Relaxed point defects in MgPd2Ag (I4/mmm)

Each is one defect in a periodic cell, named by the atoms that it adds and removes. Nearby atoms may have rearranged, and its site needn't be the most stable one. Unless it was free, the lattice is the bulk crystal's, which may come from another functional.

One Pd vacancy (Ag12Mg12Pd23), relaxed in PBEsol:
47
Lattice="8.28 -4.14 0 2.07 6.21 -7.2183 -2.07 6.21 7.2183" pbc="T T T"
Ag 4.142 4.122 -5.416
Mg 2.061 6.235 -5.354
Ag 8.319 4.133 -5.341
Pd 8.233 2.018 -3.601
Pd 4.135 2.067 -3.597
Pd 2.068 4.139 -3.609
Pd 6.224 4.123 -3.588
Pd 4.18 6.162 -3.609
Mg 8.329 4.142 -1.87
Ag 2.069 6.244 -1.869
Mg 4.106 8.287 -1.876
Mg 4.139 0.004 -1.771
Mg 8.28 -0.015 -1.788
Ag 2.062 2.067 -1.795
Ag 6.192 2.051 -1.779
Mg 4.128 4.128 -1.779
Ag 6.213 6.229 -1.798
Pd 2.05 -0.004 0.023
Pd 6.228 -0.021 0.038
Pd -0.002 2.067 0.027
Pd 4.114 2.064 0.031
Pd 2.05 4.141 0.019
Pd 6.23 4.144 -0.028
Pd 0.016 6.213 -0.023
Pd 4.126 6.235 -0.034
Pd 2.074 8.284 -0.03
Pd 6.213 8.297 0.015
Pd 4.144 10.332 -0.011
Pd 0.019 10.35 -0.023
Mg 4.138 -0.017 1.79
Ag 6.223 2.083 1.788
Mg 4.156 4.156 1.771
Ag 2.068 6.228 1.792
Ag 6.215 6.205 1.779
Mg 0.005 8.283 1.787
Mg 4.13 8.28 1.794
Ag 2.013 2.068 1.872
Mg 0.003 4.11 1.868
Pd 6.175 0.05 3.606
Pd 4.127 2.089 3.59
Pd 6.216 4.144 3.6
Pd 2.115 4.189 3.601
Pd 0.004 6.212 3.609
Pd 4.14 6.209 3.605
Mg 6.211 2.084 5.423
Ag 0.01 4.111 5.354
Ag 4.152 4.14 5.418
